Relaxed structures: Fm-3m Al(111) on R-3m LiPb(01-12)

10 cells of Al(111) on 4 of LiPb(01-12), with [1-21] along [2-1-10]; the film is strained by +2.1% and +0.1% in the plane and −0.7% along its normal. The learned potential PET-MAD placed the film on the substrate, for up to three pairs of terminations. DFT then relaxed up to 6 Å on each side of the interface, with the rest of the substrate held and the rest of the film rigid, and the same atoms of each slab alone.

The interface (Al60Li20Pb20), relaxed in r2SCAN+rVV10:
100
Lattice="0 4.9729 0 -14.0846 0 0 0 0 38.4" pbc="T T F"
Li -14.069 0.011 7.226
Li -10.547 0.011 7.226
Li -7.026 0.011 7.226
Li -3.505 0.011 7.226
Pb -12.312 2.499 7.229
Pb -8.79 2.499 7.229
Pb -5.269 2.499 7.229
Pb -1.748 2.499 7.229
Pb -12.308 0.014 9.672
Pb -8.787 0.014 9.672
Pb -5.265 0.014 9.672
Pb -1.744 0.014 9.672
Li -14.065 2.501 9.757
Li -10.544 2.501 9.757
Li -7.023 2.501 9.757
Li -3.502 2.501 9.757
Li -14.066 0 12.201
Li -10.544 0 12.201
Li -7.023 0 12.201
Li -3.502 0 12.201
Pb -12.305 2.486 12.201
Pb -8.784 2.486 12.201
Pb -5.263 2.486 12.201
Pb -1.742 2.486 12.201
Pb -5.26 4.954 14.646
Pb -12.314 0.043 14.683
Pb -8.776 0.041 14.687
Li -14.073 2.502 14.677
Li -10.545 2.54 14.676
Li -7.019 2.503 14.674
Li -3.503 2.467 14.666
Pb -1.749 4.956 14.655
Li -10.55 0.141 17.233
Pb -5.233 2.349 17.215
Pb -1.784 2.375 17.213
Pb -12.314 2.585 17.215
Pb -8.774 2.556 17.211
Li -3.516 4.803 17.202
Li -6.951 4.909 17.214
Li -0.039 4.956 17.215
Al -12.005 1.206 19.812
Al -9.204 1.21 19.816
Al -0.725 1.249 19.819
Al -6.396 1.256 19.814
Al -3.558 1.278 19.787
Al -13.414 3.747 19.82
Al -10.603 3.718 19.82
Al -7.793 3.756 19.816
Al -4.977 3.806 19.771
Al -2.143 3.802 19.778
Al -13.41 0.413 22.145
Al -7.795 0.416 22.142
Al -4.973 0.432 22.111
Al -2.147 0.43 22.115
Al -12.013 2.893 22.108
Al -9.192 2.895 22.109
Al -6.372 2.913 22.105
Al -3.561 2.919 22.091
Al -0.749 2.911 22.108
Al -10.604 0.403 22.152
Al -13.42 2.062 24.402
Al -10.603 2.062 24.402
Al -7.786 2.062 24.402
Al -4.969 2.062 24.402
Al -2.152 2.062 24.402
Al -12.011 4.549 24.402
Al -9.194 4.549 24.402
Al -6.377 4.549 24.402
Al -3.561 4.549 24.402
Al -0.744 4.549 24.402
Al -12.011 1.233 26.683
Al -9.194 1.233 26.683
Al -6.377 1.233 26.683
Al -3.561 1.233 26.683
Al -0.744 1.233 26.683
Al -13.42 3.72 26.683
Al -10.603 3.72 26.683
Al -7.786 3.72 26.683
Al -4.969 3.72 26.683
Al -2.152 3.72 26.683
Al -13.418 0.389 28.959
Al -10.601 0.389 28.959
Al -7.784 0.389 28.959
Al -4.967 0.389 28.959
Al -2.151 0.389 28.959
Al -12.01 2.876 28.959
Al -9.193 2.876 28.959
Al -6.376 2.876 28.959
Al -3.559 2.876 28.959
Al -0.742 2.876 28.959
Al -13.421 2.036 31.262
Al -10.604 2.036 31.262
Al -7.787 2.036 31.262
Al -4.971 2.036 31.262
Al -2.154 2.036 31.262
Al -12.013 4.522 31.262
Al -9.196 4.522 31.262
Al -6.379 4.522 31.262
Al -3.562 4.522 31.262
Al -0.745 4.522 31.262

The strained slab of Fm-3m Al(111) alone (Al60), relaxed in r2SCAN+rVV10:
60
Lattice="0 4.9729 0 -14.0846 0 0 0 0 25.6" pbc="T T F"
Al -12.012 1.256 7.065
Al -9.195 1.256 7.065
Al -6.378 1.256 7.065
Al -3.561 1.256 7.065
Al -0.744 1.256 7.065
Al -13.421 3.742 7.065
Al -10.604 3.742 7.065
Al -7.787 3.742 7.065
Al -4.97 3.742 7.065
Al -2.153 3.742 7.065
Al -13.421 0.42 9.392
Al -10.604 0.42 9.392
Al -7.788 0.42 9.392
Al -4.971 0.42 9.392
Al -2.154 0.42 9.392
Al -12.013 2.906 9.392
Al -9.196 2.906 9.392
Al -6.379 2.906 9.392
Al -3.562 2.906 9.392
Al -0.745 2.906 9.392
Al -13.422 2.069 11.66
Al -10.605 2.069 11.66
Al -7.788 2.069 11.66
Al -4.972 2.069 11.66
Al -2.155 2.069 11.66
Al -12.014 4.555 11.66
Al -9.197 4.555 11.66
Al -6.38 4.555 11.66
Al -3.563 4.555 11.66
Al -0.746 4.555 11.66
Al -12.014 1.24 13.941
Al -9.197 1.24 13.941
Al -6.38 1.24 13.941
Al -3.563 1.24 13.941
Al -0.746 1.24 13.941
Al -13.422 3.726 13.941
Al -10.605 3.726 13.941
Al -7.788 3.726 13.941
Al -4.972 3.726 13.941
Al -2.155 3.726 13.941
Al -13.421 0.396 16.217
Al -10.604 0.396 16.217
Al -7.787 0.396 16.217
Al -4.97 0.396 16.217
Al -2.153 0.396 16.217
Al -12.012 2.882 16.217
Al -9.195 2.882 16.217
Al -6.378 2.882 16.217
Al -3.562 2.882 16.217
Al -0.745 2.882 16.217
Al -13.424 2.043 18.52
Al -10.607 2.043 18.52
Al -7.79 2.043 18.52
Al -4.973 2.043 18.52
Al -2.156 2.043 18.52
Al -12.015 4.529 18.52
Al -9.199 4.529 18.52
Al -6.382 4.529 18.52
Al -3.565 4.529 18.52
Al -0.748 4.529 18.52
